Relaxed structures from a DFT study of Sn substituting for Al at the Σ5 (310)[001] symmetric tilt grain boundary in CsCl-type RuAl

They can include metastable forms and reference structures, such as a clean host or a free molecule. Learned potentials proposed many of the starting structures, and made any amorphous part.

A periodic cell (Al77Ru78Sn), relaxed in r2SCAN with the first 24 atoms held:
156
Lattice="8.9491 0 0 0 9.4332 0 0 0 25.0331" pbc="T T T"
Ru 1.492 8.683 0.612
Ru 4.475 8.683 0.612
Ru 7.458 8.683 0.612
Al 0 4.099 0.861
Al 2.983 4.099 0.861
Al 5.966 4.099 0.861
Ru 1.492 5.923 1.692
Ru 4.475 5.923 1.692
Ru 7.458 5.923 1.692
Al 0 0.98 1.961
Al 2.983 0.98 1.961
Al 5.966 0.98 1.961
Al 0 8.631 23.527
Al 2.983 8.631 23.527
Al 5.966 8.631 23.527
Ru 1.492 3.82 23.87
Ru 4.475 3.82 23.87
Ru 7.458 3.82 23.87
Al 0 1.786 24.472
Al 2.983 1.786 24.472
Al 5.966 1.786 24.472
Ru 0 6.539 24.729
Ru 2.983 6.539 24.729
Ru 5.966 6.539 24.729
Ru 1.491 2.956 2.537
Ru 4.475 2.957 2.537
Ru 7.458 2.956 2.537
Al 0 7.749 2.629
Al 2.983 7.75 2.627
Al 5.966 7.75 2.627
Al 0 4.804 3.618
Al 2.982 4.804 3.616
Al 5.968 4.804 3.616
Ru 1.491 0.1 3.679
Ru 4.475 0.1 3.677
Ru 7.458 0.1 3.679
Al 0.001 2.026 4.534
Al 2.985 2.025 4.532
Al 5.965 2.025 4.532
Ru 1.494 6.713 4.478
Ru 4.475 6.71 4.477
Ru 7.455 6.713 4.478
Ru 1.496 3.862 5.479
Ru 4.475 3.866 5.477
Ru 7.455 3.862 5.479
Al 0.001 8.548 5.537
Al 2.99 8.549 5.53
Al 5.96 8.549 5.53
Al 0.001 5.779 6.337
Ru 1.497 1.032 6.421
Ru 4.476 1.031 6.424
Ru 7.455 1.032 6.421
Al 2.99 5.787 6.36
Al 5.961 5.787 6.36
Al 0.002 2.869 7.379
Al 2.995 2.87 7.378
Al 5.958 2.87 7.378
Ru 1.513 7.63 7.383
Ru 4.476 7.623 7.396
Ru 7.439 7.63 7.383
Ru 1.515 4.783 8.222
Ru 4.477 4.809 8.235
Ru 7.438 4.783 8.222
Al 0.002 0.13 8.292
Al 2.99 0.106 8.303
Al 5.963 0.106 8.303
Ru 1.506 1.971 9.343
Ru 4.477 1.98 9.347
Ru 7.448 1.971 9.344
Sn 0.002 6.599 9.317
Al 3.022 6.612 9.291
Al 5.93 6.612 9.291
Al 0.003 3.877 10.017
Al 2.992 3.936 10.018
Al 5.962 3.937 10.017
Ru 1.512 8.512 10.222
Ru 4.477 8.489 10.196
Ru 7.442 8.512 10.222
Al 0.003 0.833 11.018
Al 3.004 0.826 11.032
Al 5.95 0.826 11.032
Ru 1.505 5.596 11.385
Ru 4.476 5.61 11.351
Ru 7.449 5.596 11.385
Al 0.002 7.702 12.03
Al 2.998 7.651 11.976
Al 5.956 7.651 11.976
Ru 0.001 2.909 12.242
Ru 2.978 2.916 12.229
Ru 5.97 2.916 12.229
Ru 1.494 0.751 13.145
Ru 7.462 0.751 13.145
Ru 4.478 0.757 13.155
Al 2.996 5.35 13.406
Al 5.957 5.349 13.406
Al 0.002 5.351 13.405
Ru 1.495 3.523 14.235
Ru 4.476 3.517 14.232
Ru 7.457 3.523 14.234
Al 0.002 8.463 14.515
Al 2.984 8.458 14.495
Al 5.969 8.458 14.495
Ru 1.494 6.483 15.088
Ru 4.477 6.486 15.09
Ru 7.459 6.483 15.087
Al 0.002 1.69 15.161
Al 2.985 1.687 15.162
Al 5.968 1.687 15.162
Al 0.002 4.632 16.159
Al 2.987 4.631 16.159
Al 5.966 4.631 16.159
Ru 1.496 9.34 16.223
Ru 4.477 9.337 16.22
Ru 7.457 9.34 16.223
Ru 1.494 2.722 17.016
Ru 4.476 2.721 17.017
Ru 7.46 2.722 17.016
Al 0.002 7.407 17.076
Al 2.985 7.408 17.074
Al 5.968 7.408 17.074
Ru 1.493 5.564 18.023
Ru 4.476 5.564 18.024
Ru 7.459 5.564 18.023
Al 0.002 0.887 18.079
Al 2.986 0.887 18.08
Al 5.966 0.887 18.08
Al 0.001 3.641 18.898
Al 2.984 3.641 18.898
Al 5.967 3.641 18.898
Ru 1.492 8.396 18.959
Ru 4.475 8.395 18.96
Ru 7.458 8.396 18.959
Ru 1.492 1.812 19.936
Ru 4.475 1.813 19.938
Ru 7.458 1.812 19.937
Al 0.001 6.546 19.919
Al 2.983 6.546 19.919
Al 5.967 6.546 19.919
Ru 1.492 4.61 20.767
Ru 4.475 4.61 20.767
Ru 7.458 4.61 20.767
Al 0 9.321 20.825
Al 2.983 9.321 20.825
Al 5.966 9.321 20.825
Al 0 2.828 21.823
Al 2.983 2.828 21.823
Al 5.967 2.828 21.823
Ru 1.492 7.449 21.875
Ru 4.475 7.449 21.875
Ru 7.458 7.449 21.875
Al 0 5.488 22.535
Al 2.983 5.488 22.535
Al 5.966 5.488 22.535
Ru 1.492 0.954 22.703
Ru 4.475 0.954 22.703
Ru 7.458 0.954 22.703

A periodic cell (Al77Ru78Sn), relaxed in r2SCAN with the first 24 atoms held:
156
Lattice="8.9491 0 0 0 9.4332 0 0 0 25.0331" pbc="T T T"
Ru 1.492 8.683 0.612
Ru 4.475 8.683 0.612
Ru 7.458 8.683 0.612
Al 0 4.099 0.861
Al 2.983 4.099 0.861
Al 5.966 4.099 0.861
Ru 1.492 5.923 1.692
Ru 4.475 5.923 1.692
Ru 7.458 5.923 1.692
Al 0 0.98 1.961
Al 2.983 0.98 1.961
Al 5.966 0.98 1.961
Al 0 8.631 23.527
Al 2.983 8.631 23.527
Al 5.966 8.631 23.527
Ru 1.492 3.82 23.87
Ru 4.475 3.82 23.87
Ru 7.458 3.82 23.87
Al 0 1.786 24.472
Al 2.983 1.786 24.472
Al 5.966 1.786 24.472
Ru 0 6.539 24.729
Ru 2.983 6.539 24.729
Ru 5.966 6.539 24.729
Ru 1.491 2.953 2.532
Ru 4.475 2.953 2.531
Ru 7.458 2.953 2.532
Al 0 7.748 2.624
Al 2.983 7.748 2.624
Al 5.966 7.748 2.624
Al 0 4.798 3.612
Al 2.983 4.799 3.611
Al 5.967 4.799 3.611
Ru 1.491 0.092 3.677
Ru 4.475 0.092 3.677
Ru 7.458 0.092 3.677
Al 0.001 2.017 4.527
Al 2.984 2.018 4.525
Al 5.966 2.018 4.525
Ru 1.491 6.703 4.474
Ru 4.475 6.704 4.473
Ru 7.458 6.703 4.474
Ru 1.492 3.855 5.468
Ru 4.475 3.855 5.465
Ru 7.458 3.854 5.468
Al 0 8.53 5.535
Al 2.984 8.53 5.533
Al 5.966 8.53 5.533
Al 2.986 5.77 6.349
Al 5.965 5.77 6.349
Ru 1.498 1.017 6.409
Ru 4.476 1.014 6.411
Ru 7.454 1.017 6.409
Al 0.001 5.771 6.352
Al 0.002 2.863 7.358
Al 2.996 2.866 7.357
Al 5.956 2.866 7.357
Ru 1.499 7.59 7.389
Ru 4.476 7.594 7.391
Ru 7.452 7.589 7.389
Al 0.002 0.07 8.248
Ru 1.498 4.789 8.215
Ru 4.477 4.794 8.218
Ru 7.455 4.789 8.215
Al 2.995 0.08 8.282
Al 5.958 0.08 8.282
Ru 4.477 1.95 9.334
Ru 1.52 1.953 9.293
Ru 7.434 1.953 9.293
Al 0.002 6.564 9.262
Al 2.996 6.564 9.279
Al 5.957 6.564 9.279
Al 0.002 3.907 9.972
Al 2.994 3.907 9.987
Al 5.96 3.907 9.987
Ru 1.515 8.421 10.155
Ru 4.477 8.448 10.178
Ru 7.439 8.421 10.155
Al 3.013 0.788 11.037
Al 5.942 0.788 11.037
Sn 0.003 0.826 11.107
Ru 1.494 5.547 11.335
Ru 7.459 5.547 11.334
Ru 4.477 5.573 11.338
Al 0.002 7.521 11.904
Al 2.989 7.598 11.944
Al 5.965 7.598 11.944
Ru 2.976 2.93 12.22
Ru 5.974 2.93 12.22
Ru 0 3.056 12.268
Ru 4.478 0.827 13.179
Ru 1.539 0.854 13.252
Ru 7.417 0.856 13.252
Al 0.002 5.386 13.434
Al 2.983 5.367 13.402
Al 5.971 5.367 13.402
Ru 4.476 3.55 14.222
Ru 1.505 3.564 14.263
Ru 7.447 3.564 14.264
Al 0.002 8.491 14.466
Al 2.988 8.494 14.479
Al 5.966 8.494 14.479
Ru 1.499 6.522 15.095
Ru 4.477 6.52 15.081
Ru 7.456 6.522 15.095
Al 0.003 1.722 15.199
Al 3.002 1.729 15.21
Al 5.952 1.729 15.21
Al 0.002 4.669 16.17
Al 2.993 4.664 16.163
Al 5.96 4.664 16.163
Ru 1.495 9.358 16.224
Ru 4.477 9.353 16.226
Ru 7.459 9.358 16.224
Ru 1.493 2.753 17.034
Ru 4.477 2.754 17.041
Ru 7.461 2.753 17.034
Al 0.002 7.434 17.072
Al 2.985 7.431 17.073
Al 5.968 7.431 17.073
Ru 1.494 5.587 18.031
Ru 4.476 5.587 18.03
Ru 7.459 5.587 18.031
Al 0.002 0.901 18.079
Al 2.985 0.904 18.08
Al 5.968 0.904 18.08
Al 0.001 3.661 18.911
Al 2.983 3.662 18.911
Al 5.969 3.662 18.911
Ru 1.493 8.41 18.962
Ru 4.476 8.411 18.962
Ru 7.458 8.41 18.962
Ru 1.492 1.823 19.941
Ru 4.475 1.824 19.941
Ru 7.459 1.823 19.941
Al 0.001 6.559 19.924
Al 2.984 6.559 19.925
Al 5.967 6.559 19.925
Ru 1.492 4.62 20.773
Ru 4.475 4.62 20.773
Ru 7.458 4.62 20.773
Al 0.001 9.329 20.828
Al 2.984 9.33 20.828
Al 5.966 9.33 20.828
Al 0.001 2.834 21.826
Al 2.984 2.834 21.826
Al 5.966 2.834 21.826
Ru 1.492 7.455 21.877
Ru 4.475 7.455 21.877
Ru 7.458 7.455 21.877
Al 0 5.493 22.539
Al 2.984 5.493 22.539
Al 5.966 5.493 22.539
Ru 1.492 0.956 22.704
Ru 4.475 0.956 22.705
Ru 7.458 0.956 22.704

A slab (Al77Ru78Sn, net moment 4.2 μB), relaxed in r2SCAN with the first 24 atoms held:
156
Lattice="8.9491 0 0 0 9.4332 0 0 0 37.64" pbc="T T F"
Al 0.002 8.624 17.707
Al 2.985 8.624 17.707
Al 5.968 8.624 17.707
Ru 1.493 3.805 18.046
Ru 4.476 3.805 18.046
Ru 7.459 3.805 18.046
Al 0.002 1.776 18.647
Al 2.985 1.776 18.647
Al 5.968 1.776 18.647
Ru 0.002 6.536 18.913
Ru 2.985 6.536 18.913
Ru 5.968 6.536 18.913
Ru 1.493 8.679 19.827
Ru 4.476 8.679 19.827
Ru 7.459 8.679 19.827
Al 0.002 4.094 20.071
Al 2.985 4.094 20.071
Al 5.968 4.094 20.071
Ru 1.493 5.921 20.908
Ru 4.476 5.921 20.908
Ru 7.459 5.921 20.908
Al 0.002 0.979 21.171
Al 2.985 0.979 21.171
Al 5.968 0.979 21.171
Ru 0.004 2.755 6.495
Ru 2.986 2.755 6.495
Ru 5.97 2.754 6.496
Ru 1.495 0.965 7.483
Ru 4.478 0.965 7.483
Ru 7.461 0.965 7.483
Al 0.002 5.384 7.596
Al 2.985 5.384 7.596
Al 5.968 5.384 7.596
Ru 1.494 3.552 8.397
Ru 4.477 3.553 8.397
Ru 7.46 3.553 8.397
Al 0.003 8.408 8.424
Al 2.985 8.408 8.424
Al 5.968 8.408 8.424
Ru 1.494 6.486 9.228
Ru 4.477 6.486 9.228
Ru 7.46 6.486 9.228
Al 0.002 1.701 9.443
Al 2.985 1.701 9.443
Al 5.968 1.701 9.442
Al 0.002 4.644 10.338
Al 2.985 4.644 10.338
Al 5.968 4.644 10.338
Ru 1.494 9.275 10.314
Ru 4.477 9.275 10.314
Ru 7.46 9.275 10.314
Ru 1.494 2.733 11.223
Ru 4.476 2.733 11.223
Ru 7.46 2.733 11.223
Al 0.002 7.4 11.211
Al 2.985 7.4 11.211
Al 5.968 7.4 11.211
Al 0.002 0.842 12.195
Al 2.985 0.842 12.195
Al 5.968 0.842 12.195
Ru 1.493 5.556 12.201
Ru 4.476 5.556 12.201
Ru 7.459 5.556 12.201
Al 0.002 3.638 13.1
Al 2.985 3.638 13.1
Al 5.968 3.638 13.1
Ru 1.493 8.38 13.116
Ru 4.476 8.38 13.116
Ru 7.459 8.379 13.116
Ru 1.493 1.782 14.085
Ru 4.476 1.782 14.085
Ru 7.459 1.782 14.085
Al 0.002 6.535 14.093
Al 2.985 6.535 14.093
Al 5.968 6.535 14.093
Ru 1.493 4.602 14.955
Ru 4.476 4.602 14.955
Ru 7.459 4.602 14.955
Al 0.002 9.305 14.993
Al 2.985 9.305 14.993
Al 5.968 9.305 14.993
Al 0.002 2.809 15.983
Al 2.985 2.809 15.983
Al 5.968 2.809 15.983
Ru 1.493 7.44 16.048
Ru 4.476 7.44 16.048
Ru 7.459 7.44 16.048
Al 0.001 5.479 16.721
Al 2.984 5.479 16.721
Al 5.967 5.479 16.721
Ru 1.493 0.942 16.872
Ru 4.476 0.942 16.872
Ru 7.46 0.942 16.872
Ru 1.493 2.96 21.757
Ru 4.476 2.959 21.757
Ru 7.46 2.96 21.757
Al 0.002 7.743 21.86
Al 2.985 7.744 21.86
Al 5.968 7.744 21.859
Al 0.002 4.82 22.83
Al 2.985 4.819 22.83
Al 5.968 4.819 22.83
Ru 1.493 0.104 22.897
Ru 4.476 0.104 22.897
Ru 7.459 0.104 22.897
Ru 1.493 6.717 23.722
Ru 4.476 6.717 23.721
Ru 7.459 6.717 23.722
Al 0.003 2.026 23.751
Al 2.985 2.026 23.752
Al 5.969 2.026 23.752
Ru 1.494 3.872 24.69
Ru 4.477 3.874 24.691
Ru 7.46 3.872 24.69
Al 0.002 8.56 24.755
Al 2.984 8.561 24.756
Al 5.97 8.561 24.756
Ru 4.478 1.042 25.65
Al 0.003 5.781 25.608
Al 2.984 5.782 25.607
Al 5.971 5.783 25.607
Ru 1.493 1.043 25.652
Ru 7.463 1.043 25.651
Al 0.004 2.919 26.584
Al 2.986 2.916 26.584
Al 5.969 2.916 26.584
Ru 1.493 7.639 26.617
Ru 4.478 7.638 26.612
Ru 7.463 7.64 26.618
Al 0.004 0.09 27.543
Al 2.981 0.09 27.538
Al 5.976 0.09 27.538
Ru 1.496 4.812 27.467
Ru 4.478 4.81 27.464
Ru 7.461 4.81 27.467
Ru 1.496 2.018 28.54
Ru 4.479 2.006 28.535
Ru 7.462 2.017 28.54
Al 0.003 6.654 28.477
Al 2.985 6.654 28.463
Al 5.972 6.654 28.463
Al 0.004 3.901 29.336
Al 2.995 3.888 29.335
Al 5.961 3.887 29.334
Ru 1.485 8.551 29.508
Ru 4.479 8.561 29.482
Ru 7.473 8.551 29.509
Al 2.985 0.949 30.157
Al 5.972 0.949 30.156
Al 0.004 0.968 30.156
Ru 1.505 5.666 30.329
Ru 4.48 5.667 30.341
Ru 7.451 5.665 30.33
Al 3.02 7.444 31.126
Al 5.937 7.445 31.126
Sn 0.003 7.483 31.545

A slab (Al77Ru78Sn, net moment 3 μB), relaxed in r2SCAN with the first 24 atoms held:
156
Lattice="8.9491 0 0 0 9.4332 0 0 0 37.64" pbc="T T F"
Al 0.002 8.624 17.707
Al 2.985 8.624 17.707
Al 5.968 8.624 17.707
Ru 1.493 3.805 18.046
Ru 4.476 3.805 18.046
Ru 7.459 3.805 18.046
Al 0.002 1.776 18.647
Al 2.985 1.776 18.647
Al 5.968 1.776 18.647
Ru 0.002 6.536 18.913
Ru 2.985 6.536 18.913
Ru 5.968 6.536 18.913
Ru 1.493 8.679 19.827
Ru 4.476 8.679 19.827
Ru 7.459 8.679 19.827
Al 0.002 4.094 20.071
Al 2.985 4.094 20.071
Al 5.968 4.094 20.071
Ru 1.493 5.921 20.908
Ru 4.476 5.921 20.908
Ru 7.459 5.921 20.908
Al 0.002 0.979 21.171
Al 2.985 0.979 21.171
Al 5.968 0.979 21.171
Ru 0.004 2.767 6.487
Ru 2.989 2.778 6.499
Ru 5.967 2.777 6.499
Sn 0.003 5.489 7.084
Ru 1.495 0.982 7.496
Ru 4.478 0.978 7.496
Ru 7.462 0.982 7.497
Al 3.017 5.358 7.614
Al 5.937 5.357 7.614
Ru 1.479 3.548 8.41
Ru 4.477 3.529 8.43
Ru 7.474 3.547 8.41
Al 0.003 8.444 8.441
Al 2.976 8.408 8.425
Al 5.978 8.409 8.425
Ru 1.474 6.475 9.198
Ru 4.478 6.49 9.234
Ru 7.481 6.475 9.197
Al 2.979 1.701 9.449
Al 5.976 1.7 9.449
Al 0.003 1.703 9.453
Al 0.002 4.646 10.328
Al 2.979 4.649 10.34
Al 5.975 4.649 10.34
Ru 1.497 9.277 10.323
Ru 4.478 9.273 10.311
Ru 7.458 9.277 10.323
Ru 1.494 2.734 11.229
Ru 4.477 2.735 11.229
Ru 7.46 2.734 11.23
Al 0.003 7.396 11.199
Al 2.977 7.396 11.2
Al 5.977 7.396 11.199
Al 0.003 0.844 12.2
Al 2.988 0.842 12.199
Al 5.966 0.842 12.198
Ru 1.492 5.558 12.196
Ru 4.477 5.558 12.198
Ru 7.462 5.558 12.196
Al 0.002 3.639 13.102
Al 2.984 3.64 13.103
Al 5.969 3.64 13.103
Ru 1.492 8.378 13.114
Ru 4.477 8.376 13.11
Ru 7.461 8.378 13.114
Ru 1.494 1.782 14.088
Ru 4.476 1.782 14.089
Ru 7.458 1.782 14.088
Al 0.002 6.535 14.093
Al 2.984 6.535 14.091
Al 5.969 6.535 14.091
Ru 1.493 4.603 14.955
Ru 4.476 4.602 14.955
Ru 7.459 4.603 14.955
Al 0.002 9.305 14.993
Al 2.986 9.303 14.99
Al 5.967 9.303 14.991
Al 0.002 2.809 15.983
Al 2.984 2.81 15.985
Al 5.969 2.81 15.985
Ru 1.493 7.44 16.048
Ru 4.476 7.44 16.047
Ru 7.459 7.44 16.048
Al 0.002 5.48 16.721
Al 2.985 5.48 16.721
Al 5.967 5.48 16.721
Ru 1.494 0.942 16.872
Ru 4.476 0.942 16.872
Ru 7.459 0.942 16.872
Ru 1.493 2.96 21.758
Ru 4.476 2.96 21.758
Ru 7.459 2.96 21.758
Al 0.001 7.744 21.859
Al 2.985 7.744 21.859
Al 5.968 7.744 21.859
Al 0.002 4.818 22.831
Al 2.985 4.818 22.831
Al 5.968 4.818 22.831
Ru 1.493 0.104 22.896
Ru 4.476 0.104 22.896
Ru 7.459 0.104 22.896
Ru 1.493 6.716 23.721
Ru 4.476 6.716 23.721
Ru 7.459 6.716 23.721
Al 0.002 2.025 23.753
Al 2.985 2.025 23.753
Al 5.968 2.025 23.753
Ru 1.494 3.871 24.693
Ru 4.477 3.871 24.693
Ru 7.46 3.871 24.693
Al 0.002 8.561 24.753
Al 2.985 8.561 24.753
Al 5.968 8.561 24.753
Al 0.003 5.782 25.607
Al 2.986 5.782 25.607
Al 5.969 5.782 25.607
Ru 1.494 1.042 25.653
Ru 4.477 1.042 25.653
Ru 7.46 1.042 25.653
Al 0.003 2.914 26.589
Al 2.986 2.914 26.589
Al 5.969 2.914 26.589
Ru 1.494 7.639 26.611
Ru 4.477 7.639 26.611
Ru 7.46 7.639 26.611
Al 0.004 0.091 27.541
Al 2.987 0.091 27.541
Al 5.97 0.091 27.541
Ru 1.495 4.809 27.464
Ru 4.478 4.809 27.464
Ru 7.461 4.809 27.464
Ru 1.496 2.013 28.548
Ru 4.479 2.013 28.548
Ru 7.462 2.013 28.548
Al 0.003 6.653 28.464
Al 2.986 6.653 28.464
Al 5.969 6.653 28.464
Al 0.004 3.894 29.334
Al 2.986 3.894 29.334
Al 5.97 3.894 29.334
Ru 1.495 8.554 29.495
Ru 4.479 8.554 29.495
Ru 7.462 8.554 29.495
Al 0.003 0.944 30.169
Al 2.986 0.944 30.169
Al 5.969 0.944 30.169
Ru 1.496 5.667 30.341
Ru 4.479 5.667 30.341
Ru 7.462 5.667 30.341
Al 0.003 7.441 31.14
Al 2.986 7.441 31.14
Al 5.969 7.441 31.14

A slab (Al77Ru78Sn, net moment 3 μB), relaxed in r2SCAN with the first 24 atoms held:
156
Lattice="8.9491 0 0 0 9.4332 0 0 0 37.64" pbc="T T F"
Al 0.002 8.624 17.707
Al 2.985 8.624 17.707
Al 5.968 8.624 17.707
Ru 1.493 3.805 18.046
Ru 4.476 3.805 18.046
Ru 7.459 3.805 18.046
Al 0.002 1.776 18.647
Al 2.985 1.776 18.647
Al 5.968 1.776 18.647
Ru 0.002 6.536 18.913
Ru 2.985 6.536 18.913
Ru 5.968 6.536 18.913
Ru 1.493 8.679 19.827
Ru 4.476 8.679 19.827
Ru 7.459 8.679 19.827
Al 0.002 4.094 20.071
Al 2.985 4.094 20.071
Al 5.968 4.094 20.071
Ru 1.493 5.921 20.908
Ru 4.476 5.921 20.908
Ru 7.459 5.921 20.908
Al 0.002 0.979 21.171
Al 2.985 0.979 21.171
Al 5.968 0.979 21.171
Ru 0.003 2.813 6.492
Ru 3.01 2.838 6.473
Ru 5.946 2.838 6.473
Ru 1.583 1.039 7.445
Ru 7.373 1.039 7.445
Ru 4.477 1.016 7.495
Al 0.002 5.328 7.596
Al 2.994 5.371 7.595
Al 5.959 5.371 7.595
Sn 0.003 8.376 8.082
Ru 1.509 3.552 8.421
Ru 4.477 3.551 8.431
Ru 7.444 3.552 8.421
Al 3.037 8.429 8.419
Al 5.917 8.429 8.419
Ru 1.502 6.484 9.221
Ru 4.477 6.484 9.231
Ru 7.453 6.483 9.222
Al 0.002 1.718 9.417
Al 2.991 1.704 9.462
Al 5.962 1.704 9.462
Al 2.985 4.647 10.348
Al 5.968 4.647 10.348
Al 0.002 4.651 10.34
Ru 1.48 9.271 10.279
Ru 4.477 9.282 10.332
Ru 7.474 9.271 10.279
Ru 1.49 2.731 11.227
Ru 4.477 2.735 11.241
Ru 7.463 2.731 11.227
Al 0.002 7.397 11.22
Al 2.977 7.406 11.207
Al 5.976 7.405 11.207
Al 0.002 0.835 12.184
Al 2.972 0.839 12.191
Al 5.981 0.839 12.191
Ru 1.494 5.556 12.201
Ru 4.476 5.562 12.205
Ru 7.459 5.556 12.201
Al 0.002 3.639 13.103
Al 2.982 3.639 13.105
Al 5.971 3.639 13.105
Ru 1.494 8.38 13.112
Ru 4.476 8.381 13.113
Ru 7.459 8.38 13.112
Ru 1.491 1.781 14.085
Ru 4.476 1.779 14.084
Ru 7.461 1.781 14.085
Al 0.002 6.536 14.093
Al 2.984 6.537 14.094
Al 5.969 6.537 14.094
Ru 1.493 4.602 14.957
Ru 4.476 4.601 14.956
Ru 7.459 4.601 14.957
Al 0.002 9.304 14.991
Al 2.985 9.305 14.992
Al 5.968 9.305 14.992
Al 0.002 2.81 15.986
Al 2.985 2.808 15.982
Al 5.967 2.808 15.982
Ru 1.493 7.441 16.046
Ru 4.476 7.439 16.05
Ru 7.459 7.441 16.046
Al 0.002 5.48 16.721
Al 2.984 5.479 16.721
Al 5.968 5.479 16.721
Ru 1.493 0.942 16.872
Ru 4.476 0.942 16.873
Ru 7.46 0.942 16.872
Ru 1.493 2.96 21.758
Ru 4.476 2.96 21.757
Ru 7.46 2.96 21.758
Al 0.002 7.744 21.859
Al 2.985 7.744 21.859
Al 5.967 7.744 21.859
Al 0.002 4.818 22.831
Al 2.985 4.818 22.831
Al 5.968 4.818 22.831
Ru 1.493 0.104 22.896
Ru 4.476 0.104 22.896
Ru 7.459 0.104 22.896
Ru 1.493 6.716 23.721
Ru 4.476 6.716 23.721
Ru 7.459 6.716 23.721
Al 0.002 2.025 23.753
Al 2.985 2.025 23.753
Al 5.968 2.025 23.753
Ru 1.494 3.871 24.693
Ru 4.477 3.871 24.693
Ru 7.46 3.871 24.693
Al 0.002 8.561 24.753
Al 2.985 8.561 24.753
Al 5.968 8.561 24.753
Al 0.003 5.782 25.607
Al 2.986 5.782 25.607
Al 5.969 5.782 25.607
Ru 1.494 1.042 25.653
Ru 4.477 1.042 25.653
Ru 7.46 1.042 25.653
Al 0.003 2.914 26.589
Al 2.986 2.914 26.589
Al 5.969 2.914 26.589
Ru 1.494 7.639 26.611
Ru 4.477 7.639 26.611
Ru 7.46 7.639 26.611
Al 0.004 0.091 27.541
Al 2.987 0.091 27.541
Al 5.97 0.091 27.541
Ru 1.495 4.809 27.464
Ru 4.478 4.809 27.464
Ru 7.461 4.809 27.464
Ru 1.496 2.013 28.548
Ru 4.479 2.013 28.548
Ru 7.462 2.013 28.548
Al 0.003 6.653 28.464
Al 2.986 6.653 28.464
Al 5.969 6.653 28.464
Al 0.004 3.894 29.334
Al 2.986 3.894 29.334
Al 5.97 3.894 29.334
Ru 1.495 8.554 29.495
Ru 4.479 8.554 29.495
Ru 7.462 8.554 29.495
Al 0.003 0.944 30.169
Al 2.986 0.944 30.169
Al 5.969 0.944 30.169
Ru 1.496 5.667 30.341
Ru 4.479 5.667 30.341
Ru 7.462 5.667 30.341
Al 0.003 7.44 31.14
Al 2.986 7.44 31.14
Al 5.969 7.44 31.14
